Relaxed structures from a DFT study of these cases:
- butanethiol adsorbed on bare Ir(111)
- the reaction BuSH → SBu* + H* (by S-H scission; BuSH = butanethiol) on bare Ir(111)
- the reaction BuSH → C4H9S* + H* (by C-H scission; BuSH = butanethiol) on bare Ir(111)

They can include metastable forms and reference structures, such as a clean host or a free molecule. Learned potentials proposed many of the starting structures, and made any amorphous part.

A slab (C4H10Ir64S), relaxed in r2SCAN+rVV10 with the first 32 atoms held:
79
Lattice="10.8437 0 0 -5.4218 9.3909 0 0 0 27.5" pbc="T T F"
Ir 0 1.565 6
Ir 2.711 1.565 6
Ir 5.422 1.565 6
Ir 8.133 1.565 6
Ir -1.356 3.913 6
Ir 1.356 3.913 6
Ir 4.066 3.913 6
Ir 6.777 3.913 6
Ir -2.711 6.261 6
Ir 0 6.261 6
Ir 2.711 6.261 6
Ir 5.422 6.261 6
Ir -4.066 8.608 6
Ir -1.356 8.608 6
Ir 1.356 8.608 6
Ir 4.066 8.608 6
Ir 1.356 0.783 8.214
Ir 4.066 0.783 8.214
Ir 6.777 0.783 8.214
Ir 9.488 0.783 8.214
Ir 0 3.13 8.214
Ir 2.711 3.13 8.214
Ir 5.422 3.13 8.214
Ir 8.133 3.13 8.214
Ir -1.356 5.478 8.214
Ir 1.356 5.478 8.214
Ir 4.066 5.478 8.214
Ir 6.777 5.478 8.214
Ir -2.711 7.826 8.214
Ir 0 7.826 8.214
Ir 2.711 7.826 8.214
Ir 5.422 7.826 8.214
Ir -0.002 0.002 10.391
Ir 2.714 0.004 10.392
Ir 5.42 0.014 10.415
Ir 8.124 0.005 10.391
Ir 1.358 2.348 10.394
Ir 4.076 2.345 10.411
Ir 6.768 2.345 10.412
Ir 9.482 2.349 10.39
Ir -0.004 4.697 10.388
Ir 2.711 4.695 10.388
Ir 5.421 4.692 10.389
Ir 8.128 4.695 10.389
Ir -1.356 7.048 10.391
Ir 1.351 7.049 10.391
Ir 4.065 7.046 10.39
Ir 6.775 7.044 10.389
Ir -0.004 1.566 12.57
Ir 2.691 1.557 12.565
Ir 8.154 1.559 12.565
Ir -1.354 3.915 12.57
Ir 1.352 3.918 12.566
Ir 4.06 3.936 12.559
Ir 6.786 3.936 12.564
Ir -2.709 6.26 12.569
Ir 0.001 6.256 12.569
Ir 2.71 6.262 12.568
Ir 5.423 6.262 12.569
Ir -4.071 8.602 12.568
Ir -1.367 8.586 12.565
Ir 1.368 8.591 12.566
Ir 4.069 8.605 12.569
Ir 5.419 1.567 12.706
H 2.676 1.479 14.854
S 5.522 1.527 15.017
H 4.21 3.54 15.148
H 0.2 1.696 15.337
H 6.57 2.345 15.271
H 1.741 3.679 15.388
C 2.909 1.943 15.837
C 4.255 2.631 15.762
C 1.784 2.91 16.174
C 0.439 2.209 16.277
H 2.944 1.11 16.547
H -0.365 2.92 16.474
H 4.635 2.887 16.754
H 0.44 1.458 17.072
H 2.012 3.438 17.108

A slab (C4H10Ir64S), relaxed in r2SCAN+rVV10 with the first 32 atoms held:
79
Lattice="10.8437 0 0 -5.4218 9.3909 0 0 0 27.5" pbc="T T F"
Ir 0 1.565 6
Ir 2.711 1.565 6
Ir 5.422 1.565 6
Ir 8.133 1.565 6
Ir -1.356 3.913 6
Ir 1.356 3.913 6
Ir 4.066 3.913 6
Ir 6.777 3.913 6
Ir -2.711 6.261 6
Ir 0 6.261 6
Ir 2.711 6.261 6
Ir 5.422 6.261 6
Ir -4.066 8.608 6
Ir -1.356 8.608 6
Ir 1.356 8.608 6
Ir 4.066 8.608 6
Ir 1.356 0.783 8.214
Ir 4.066 0.783 8.214
Ir 6.777 0.783 8.214
Ir 9.488 0.783 8.214
Ir 0 3.13 8.214
Ir 2.711 3.13 8.214
Ir 5.422 3.13 8.214
Ir 8.133 3.13 8.214
Ir -1.356 5.478 8.214
Ir 1.356 5.478 8.214
Ir 4.066 5.478 8.214
Ir 6.777 5.478 8.214
Ir -2.711 7.826 8.214
Ir 0 7.826 8.214
Ir 2.711 7.826 8.214
Ir 5.422 7.826 8.214
Ir 8.128 -0.001 10.389
Ir 10.84 0.001 10.388
Ir 4.064 2.35 10.39
Ir 6.775 2.35 10.391
Ir -1.356 2.354 10.395
Ir 1.353 2.352 10.387
Ir -2.71 4.701 10.392
Ir 0.001 4.709 10.41
Ir 2.706 4.701 10.389
Ir 5.419 4.697 10.389
Ir -4.065 7.045 10.391
Ir -1.346 7.037 10.415
Ir 1.346 7.041 10.411
Ir 4.06 7.045 10.388
Ir -2.711 9.389 10.391
Ir -0.003 9.386 10.392
Ir 0.003 1.559 12.568
Ir 2.711 1.563 12.567
Ir 5.421 1.568 12.57
Ir 8.13 1.56 12.567
Ir -1.373 3.898 12.567
Ir 1.372 3.896 12.559
Ir 4.07 3.912 12.569
Ir 6.77 3.911 12.568
Ir -2.735 6.261 12.565
Ir 2.735 6.256 12.565
Ir 5.422 6.262 12.568
Ir -4.069 8.61 12.569
Ir -1.364 8.627 12.565
Ir 1.363 8.63 12.564
Ir 4.07 8.609 12.569
Ir 0.001 6.256 12.706
H -1.454 3.937 14.864
S 0.019 6.369 15.016
H 1.101 4.225 15.154
H 8.333 1.701 15.335
H 1.253 6.865 15.267
H -0.016 2.024 15.394
C -0.933 3.904 15.845
C 0.338 4.722 15.767
C -0.662 2.444 16.179
C 8.899 1.634 16.273
H 9.109 0.578 16.452
H -1.634 4.352 16.557
H 0.751 4.925 16.759
H 8.252 2 17.075
H -0.094 2.373 17.115

A slab (C4H10Ir64S), relaxed in r2SCAN+rVV10 with the first 32 atoms held:
79
Lattice="10.8437 0 0 -5.4218 9.3909 0 0 0 27.5" pbc="T T F"
Ir 0 1.565 6
Ir 2.711 1.565 6
Ir 5.422 1.565 6
Ir 8.133 1.565 6
Ir -1.356 3.913 6
Ir 1.356 3.913 6
Ir 4.066 3.913 6
Ir 6.777 3.913 6
Ir -2.711 6.261 6
Ir 0 6.261 6
Ir 2.711 6.261 6
Ir 5.422 6.261 6
Ir -4.066 8.608 6
Ir -1.356 8.608 6
Ir 1.356 8.608 6
Ir 4.066 8.608 6
Ir 1.356 0.783 8.214
Ir 4.066 0.783 8.214
Ir 6.777 0.783 8.214
Ir 9.488 0.783 8.214
Ir 0 3.13 8.214
Ir 2.711 3.13 8.214
Ir 5.422 3.13 8.214
Ir 8.133 3.13 8.214
Ir -1.356 5.478 8.214
Ir 1.356 5.478 8.214
Ir 4.066 5.478 8.214
Ir 6.777 5.478 8.214
Ir -2.711 7.826 8.214
Ir 0 7.826 8.214
Ir 2.711 7.826 8.214
Ir 5.422 7.826 8.214
Ir 2.711 0.002 10.388
Ir 10.838 0.002 10.389
Ir 1.353 2.349 10.388
Ir 4.066 2.346 10.39
Ir 6.774 2.344 10.392
Ir 9.483 2.346 10.389
Ir -0.001 4.701 10.392
Ir 2.707 4.701 10.39
Ir 5.419 4.697 10.39
Ir 8.13 4.698 10.391
Ir -1.353 7.047 10.392
Ir 4.061 7.048 10.389
Ir 6.773 7.045 10.389
Ir 1.355 7.057 10.413
Ir 0.008 9.387 10.411
Ir 2.7 9.387 10.412
Ir 0.003 1.566 12.569
Ir 2.708 1.567 12.569
Ir 5.413 1.586 12.566
Ir 8.141 1.587 12.563
Ir -1.356 3.909 12.567
Ir 1.36 3.907 12.566
Ir 4.066 3.911 12.568
Ir 6.777 3.916 12.569
Ir -0.011 6.245 12.564
Ir 2.728 6.243 12.564
Ir -2.717 6.261 12.569
Ir 5.425 6.259 12.569
Ir -4.068 8.609 12.567
Ir -1.38 8.611 12.561
Ir 4.087 8.605 12.567
Ir 1.356 8.605 12.709
H 0.08 6.203 14.815
S 1.413 8.794 15.01
H -1.268 4.117 15.335
H -0.919 8.554 15.253
H -2.269 6.432 15.425
H 2.243 7.799 15.405
C -0.174 6.595 15.824
C -0.091 8.104 15.813
C -1.561 6.084 16.191
C -1.602 4.567 16.278
H 8.231 4.205 16.471
H 0.588 6.178 16.493
H -0.097 8.52 16.824
H -0.945 4.196 17.07
H -1.885 6.531 17.138

A slab (C4H10Ir64S), relaxed in r2SCAN+rVV10 with the first 32 atoms held:
79
Lattice="10.8437 0 0 -5.4218 9.3909 0 0 0 27.5" pbc="T T F"
Ir 0 1.565 6
Ir 2.711 1.565 6
Ir 5.422 1.565 6
Ir 8.133 1.565 6
Ir -1.356 3.913 6
Ir 1.356 3.913 6
Ir 4.066 3.913 6
Ir 6.777 3.913 6
Ir -2.711 6.261 6
Ir 0 6.261 6
Ir 2.711 6.261 6
Ir 5.422 6.261 6
Ir -4.066 8.608 6
Ir -1.356 8.608 6
Ir 1.356 8.608 6
Ir 4.066 8.608 6
Ir 1.356 0.783 8.214
Ir 4.066 0.783 8.214
Ir 6.777 0.783 8.214
Ir 9.488 0.783 8.214
Ir 0 3.13 8.214
Ir 2.711 3.13 8.214
Ir 5.422 3.13 8.214
Ir 8.133 3.13 8.214
Ir -1.356 5.478 8.214
Ir 1.356 5.478 8.214
Ir 4.066 5.478 8.214
Ir 6.777 5.478 8.214
Ir -2.711 7.826 8.214
Ir 0 7.826 8.214
Ir 2.711 7.826 8.214
Ir 5.422 7.826 8.214
Ir 10.841 0.001 10.388
Ir 4.063 2.35 10.392
Ir 6.774 2.349 10.391
Ir -1.358 2.353 10.389
Ir 1.351 2.354 10.393
Ir -2.711 4.701 10.388
Ir -0.005 4.709 10.411
Ir 2.704 4.7 10.392
Ir 5.42 4.698 10.389
Ir -4.066 7.045 10.388
Ir -1.351 7.041 10.41
Ir 1.341 7.038 10.415
Ir 4.059 7.044 10.391
Ir -2.711 9.39 10.389
Ir -0.003 9.387 10.392
Ir 2.705 9.389 10.391
Ir -0.003 1.558 12.569
Ir 2.712 1.562 12.568
Ir 5.422 1.567 12.571
Ir 8.133 1.564 12.568
Ir -1.371 3.896 12.56
Ir 1.372 3.898 12.567
Ir 4.075 3.911 12.566
Ir 6.776 3.912 12.569
Ir -2.735 6.257 12.563
Ir 2.735 6.26 12.566
Ir 5.422 6.263 12.567
Ir -4.069 8.61 12.568
Ir -1.363 8.63 12.563
Ir 1.365 8.629 12.565
Ir 4.069 8.61 12.569
Ir 0.003 6.258 12.704
H 1.431 3.937 14.853
S -0.032 6.381 15.013
H -1.112 4.237 15.158
H -1.273 6.869 15.249
H 2.473 1.692 15.312
H -0.011 2.036 15.436
C 0.923 3.918 15.841
C -0.347 4.736 15.767
C 0.656 2.463 16.199
C 1.939 1.651 16.269
H 1.734 0.601 16.483
H 1.634 4.376 16.538
H -0.756 4.941 16.76
H 2.614 2.035 17.037
H 0.114 2.408 17.15

A slab (C4H10Ir64S), relaxed in r2SCAN+rVV10 with the first 32 atoms held:
79
Lattice="10.8437 0 0 -5.4218 9.3909 0 0 0 27.5" pbc="T T F"
Ir 0 1.565 6
Ir 2.711 1.565 6
Ir 5.422 1.565 6
Ir 8.133 1.565 6
Ir -1.356 3.913 6
Ir 1.356 3.913 6
Ir 4.066 3.913 6
Ir 6.777 3.913 6
Ir -2.711 6.261 6
Ir 0 6.261 6
Ir 2.711 6.261 6
Ir 5.422 6.261 6
Ir -4.066 8.608 6
Ir -1.356 8.608 6
Ir 1.356 8.608 6
Ir 4.066 8.608 6
Ir 1.356 0.783 8.214
Ir 4.066 0.783 8.214
Ir 6.777 0.783 8.214
Ir 9.488 0.783 8.214
Ir 0 3.13 8.214
Ir 2.711 3.13 8.214
Ir 5.422 3.13 8.214
Ir 8.133 3.13 8.214
Ir -1.356 5.478 8.214
Ir 1.356 5.478 8.214
Ir 4.066 5.478 8.214
Ir 6.777 5.478 8.214
Ir -2.711 7.826 8.214
Ir 0 7.826 8.214
Ir 2.711 7.826 8.214
Ir 5.422 7.826 8.214
Ir 10.841 0.002 10.388
Ir 4.064 2.347 10.389
Ir 6.775 2.349 10.391
Ir -1.357 2.353 10.39
Ir 1.351 2.351 10.388
Ir -2.709 4.7 10.391
Ir -0.003 4.71 10.415
Ir 2.704 4.7 10.392
Ir 5.419 4.695 10.391
Ir -4.065 7.044 10.388
Ir -1.349 7.039 10.411
Ir 1.343 7.041 10.411
Ir 4.06 7.044 10.392
Ir -2.712 9.389 10.39
Ir -0.004 9.387 10.391
Ir 2.705 9.389 10.391
Ir 0 1.561 12.568
Ir 2.71 1.562 12.568
Ir 5.421 1.567 12.569
Ir 8.134 1.563 12.568
Ir -1.371 3.894 12.567
Ir 1.367 3.891 12.561
Ir 4.071 3.907 12.569
Ir 6.776 3.91 12.571
Ir -2.731 6.258 12.563
Ir 2.731 6.26 12.565
Ir 5.426 6.261 12.567
Ir -4.069 8.609 12.569
Ir -1.362 8.627 12.565
Ir 1.362 8.631 12.564
Ir 4.072 8.614 12.566
Ir 0 6.253 12.711
H 2.748 6.37 14.85
S -0.103 6.305 15.02
H 1.233 4.31 15.175
H -1.14 5.472 15.275
H 5.217 6.187 15.328
H 3.699 4.19 15.467
C 1.176 5.226 15.778
C 2.512 5.932 15.844
C 3.648 4.99 16.219
C 4.984 5.714 16.29
H 5.798 5.024 16.52
H 2.461 6.785 16.528
H 0.799 4.979 16.774
H 4.973 6.5 17.049
H 3.427 4.503 17.175

A slab (C4H10Ir64S), relaxed in r2SCAN+rVV10 with the first 32 atoms held:
79
Lattice="10.8437 0 0 -5.4218 9.3909 0 0 0 27.5" pbc="T T F"
Ir 0 1.565 6
Ir 2.711 1.565 6
Ir 5.422 1.565 6
Ir 8.133 1.565 6
Ir -1.356 3.913 6
Ir 1.356 3.913 6
Ir 4.066 3.913 6
Ir 6.777 3.913 6
Ir -2.711 6.261 6
Ir 0 6.261 6
Ir 2.711 6.261 6
Ir 5.422 6.261 6
Ir -4.066 8.608 6
Ir -1.356 8.608 6
Ir 1.356 8.608 6
Ir 4.066 8.608 6
Ir 1.356 0.783 8.214
Ir 4.066 0.783 8.214
Ir 6.777 0.783 8.214
Ir 9.488 0.783 8.214
Ir 0 3.13 8.214
Ir 2.711 3.13 8.214
Ir 5.422 3.13 8.214
Ir 8.133 3.13 8.214
Ir -1.356 5.478 8.214
Ir 1.356 5.478 8.214
Ir 4.066 5.478 8.214
Ir 6.777 5.478 8.214
Ir -2.711 7.826 8.214
Ir 0 7.826 8.214
Ir 2.711 7.826 8.214
Ir 5.422 7.826 8.214
Ir 5.416 0.001 10.39
Ir 8.133 0 10.389
Ir 1.354 2.343 10.392
Ir 4.062 2.347 10.39
Ir 6.773 2.35 10.388
Ir 9.488 2.345 10.393
Ir -0.003 4.697 10.391
Ir 2.709 4.697 10.389
Ir 5.42 4.701 10.39
Ir 8.128 4.701 10.389
Ir -1.363 7.048 10.392
Ir 1.353 7.044 10.39
Ir 4.069 7.045 10.388
Ir -4.069 7.056 10.414
Ir -5.414 9.384 10.411
Ir -2.722 9.386 10.412
Ir -0.003 1.585 12.565
Ir 2.723 1.587 12.565
Ir 5.426 1.567 12.57
Ir 8.127 1.566 12.569
Ir -1.357 3.915 12.567
Ir 1.359 3.92 12.567
Ir 4.069 3.913 12.569
Ir 6.777 3.91 12.568
Ir -2.695 6.243 12.563
Ir 5.406 6.241 12.566
Ir 0.004 6.26 12.57
Ir 2.708 6.259 12.569
Ir -1.335 8.606 12.567
Ir 1.353 8.609 12.567
Ir 4.043 8.604 12.559
Ir -4.068 8.611 12.706
H 0.074 1.627 14.812
S -4.006 8.431 15.009
H 4.504 8.663 15.25
H -1.284 3.702 15.306
H 2.24 0.042 15.4
H 8.567 1.384 15.422
C -0.18 1.235 15.821
C 5.33 9.117 15.811
C 9.275 1.743 16.184
C -1.616 3.261 16.254
H 8.215 3.622 16.442
H 0.58 1.655 16.49
H 5.325 8.7 16.822
H -0.96 3.645 17.04
H 8.953 1.305 17.136

A slab (C4H10Ir64S), relaxed in r2SCAN+rVV10 with the first 32 atoms held:
79
Lattice="10.8437 0 0 -5.4218 9.3909 0 0 0 27.5" pbc="T T F"
Ir 0 1.565 6
Ir 2.711 1.565 6
Ir 5.422 1.565 6
Ir 8.133 1.565 6
Ir -1.356 3.913 6
Ir 1.356 3.913 6
Ir 4.066 3.913 6
Ir 6.777 3.913 6
Ir -2.711 6.261 6
Ir 0 6.261 6
Ir 2.711 6.261 6
Ir 5.422 6.261 6
Ir -4.066 8.608 6
Ir -1.356 8.608 6
Ir 1.356 8.608 6
Ir 4.066 8.608 6
Ir 1.356 0.783 8.214
Ir 4.066 0.783 8.214
Ir 6.777 0.783 8.214
Ir 9.488 0.783 8.214
Ir 0 3.13 8.214
Ir 2.711 3.13 8.214
Ir 5.422 3.13 8.214
Ir 8.133 3.13 8.214
Ir -1.356 5.478 8.214
Ir 1.356 5.478 8.214
Ir 4.066 5.478 8.214
Ir 6.777 5.478 8.214
Ir -2.711 7.826 8.214
Ir 0 7.826 8.214
Ir 2.711 7.826 8.214
Ir 5.422 7.826 8.214
Ir 2.7 0.009 10.432
Ir 5.419 0.001 10.388
Ir 8.139 0 10.395
Ir -1.349 2.342 10.39
Ir 1.363 2.332 10.411
Ir 4.052 2.342 10.404
Ir 6.774 2.346 10.39
Ir -2.715 4.701 10.384
Ir 0 4.693 10.387
Ir 2.708 4.698 10.392
Ir 5.412 4.704 10.399
Ir 1.356 7.048 10.386
Ir -4.071 7.059 10.407
Ir -1.366 7.051 10.386
Ir 4.07 7.059 10.401
Ir -5.419 9.385 10.425
Ir -0.02 1.596 12.562
Ir 5.436 1.562 12.56
Ir 8.123 1.58 12.566
Ir -1.361 3.917 12.565
Ir 1.343 3.929 12.56
Ir 4.076 3.923 12.562
Ir 6.78 3.912 12.566
Ir -2.698 6.242 12.56
Ir 5.418 6.239 12.564
Ir -0.001 6.259 12.566
Ir 2.699 6.258 12.563
Ir -1.322 8.599 12.56
Ir 1.346 8.606 12.562
Ir 4.039 8.608 12.646
Ir 2.716 1.595 12.709
Ir -4.054 8.599 12.669
H 3.954 8.618 14.232
C 2.788 1.624 14.842
H 3.775 3.533 14.896
S -4.052 8.593 14.973
H 3.691 1.046 15.082
H 0.654 1.423 15.248
H 2.058 3.623 15.241
H -2.788 8.208 15.272
C 2.956 3.022 15.437
C 1.603 0.931 15.493
H 1.697 0.89 16.584
C 3.298 3.042 16.927
H 4.162 2.406 17.136
H 3.543 4.056 17.245
H 2.466 2.7 17.545
